Relaxed crystal structures

Ba2LuTaO6 (Fm-3m), relaxed in HSE06:
{"group": "Fm-3m", "cell": {"a": 8.384}, "sites": [["Ba", "8c", 0.25, 0.25, 0.25], ["Lu", "4a", 0, 0, 0], ["Ta", "4b", 0.5, 0.5, 0.5], ["O", "24e", 0.2626, 0, 0]]}

Ba2ScTaO6 (Fm-3m), relaxed in HSE06:
{"group": "Fm-3m", "cell": {"a": 8.222}, "sites": [["Ba", "8c", 0.25, 0.25, 0.25], ["Sc", "4a", 0, 0, 0], ["Ta", "4b", 0.5, 0.5, 0.5], ["O", "24e", 0.2575, 0, 0]]}

Ba2LaTaO6 (R-3), relaxed in HSE06:
{"group": "R-3", "cell": {"a": 6.139, "c": 14.8}, "sites": [["Ba", "6c", 0, 0, 0.2526], ["La", "3a", 0, 0, 0], ["Ta", "3b", 0, 0, 0.5], ["O", "18f", 0.2444, 0.3672, 0.089]]}

Ra2LaTaO6 (R-3), relaxed in HSE06:
{"group": "R-3", "cell": {"a": 6.186, "c": 15.056}, "sites": [["Ra", "6c", 0, 0, 0.2507], ["La", "3a", 0, 0, 0], ["Ta", "3b", 0, 0, 0.5], ["O", "18f", 0.2182, 0.3644, 0.0901]]}

Ra2LuTaO6 (Fm-3m), relaxed in HSE06:
{"group": "Fm-3m", "cell": {"a": 8.463}, "sites": [["Ra", "8c", 0.25, 0.25, 0.25], ["Lu", "4a", 0, 0, 0], ["Ta", "4b", 0.5, 0.5, 0.5], ["O", "24e", 0.2635, 0, 0]]}

LuMg2TaO6 (R3), relaxed in HSE06:
{"group": "R3", "cell": {"a": 5.277, "c": 14.25}, "sites": [["Mg", "3a", 0, 0, 0.293], ["Mg", "3a", 0, 0, 0.7925], ["Lu", "3a", 0, 0, 0.5073], ["Ta", "3a", 0, 0, -0.001], ["O", "9b", 0.0256, 0.3391, 0.0622], ["O", "9b", 0.6126, 0.9614, 0.5691]]}

Ra2AcTaO6 (R-3), relaxed in HSE06:
{"group": "R-3", "cell": {"a": 6.281, "c": 15.137}, "sites": [["Ra", "6c", 0, 0, 0.2524], ["Ac", "3a", 0, 0, 0], ["Ta", "3b", 0, 0, 0.5], ["O", "18f", 0.2385, 0.3719, 0.0904]]}

Ra2AcTaO6 (R3), relaxed in HSE06:
{"group": "R3", "cell": {"a": 6.179, "c": 16.738}, "sites": [["Ra", "3a", 0, 0, 0.362], ["Ra", "3a", 0, 0, 0.6219], ["Ac", "3a", 0, 0, 0.8429], ["Ta", "3a", 0, 0, 0.1417], ["O", "9b", 0.2561, -0.0022, 0.219], ["O", "9b", 0.6372, 0.8949, 0.747]]}

Ba2AcTaO6 (R3), relaxed in HSE06:
{"group": "R3", "cell": {"a": 6.132, "c": 16.162}, "sites": [["Ba", "3a", 0, 0, 0.362], ["Ba", "3a", 0, 0, 0.624], ["Ac", "3a", 0, 0, 0.8483], ["Ta", "3a", 0, 0, 0.1405], ["O", "9b", 0.2523, -0.0122, 0.2207], ["O", "9b", 0.64, 0.9003, 0.745]]}

Sr2ScTaO6 (I4/m), relaxed in HSE06:
{"group": "I4/m", "cell": {"a": 5.663, "c": 8.141}, "sites": [["Sr", "4d", 0, 0.5, 0.25], ["Sc", "2a", 0, 0, 0], ["Ta", "2b", 0, 0, 0.5], ["O", "4e", 0, 0, 0.2564], ["O", "8h", 0.3038, 0.2102, 0]]}
